Relaxed crystal structures

LuNiBC (P4/nmm), relaxed in r2SCAN:
{"group": "P4/nmm", "origin": 2, "cell": {"a": 3.476, "c": 7.515}, "sites": [["Lu", "2c", 0.25, 0.25, 0.3394], ["Ni", "2a", 0.75, 0.25, 0], ["B", "2c", 0.25, 0.25, 0.8495], ["C", "2c", 0.25, 0.25, 0.6511]]}

UMoC2 (Pnma), relaxed in PBEsol:
{"group": "Pnma", "cell": {"a": 5.585, "b": 3.174, "c": 10.994}, "sites": [["U", "4c", 0.0797, 0.25, 0.1419], ["Mo", "4c", 0.4219, 0.25, 0.8986], ["C", "4c", 0.1642, 0.25, 0.7552], ["C", "4c", 0.2501, 0.25, 0.4927]]}

UWC2 (Pnma), relaxed in r2SCAN:
{"group": "Pnma", "cell": {"a": 5.694, "b": 3.254, "c": 10.963}, "sites": [["U", "4c", 0.0793, 0.25, 0.1414], ["W", "4c", 0.4214, 0.25, 0.897], ["C", "4c", 0.166, 0.25, 0.7546], ["C", "4c", 0.2451, 0.25, 0.491]]}
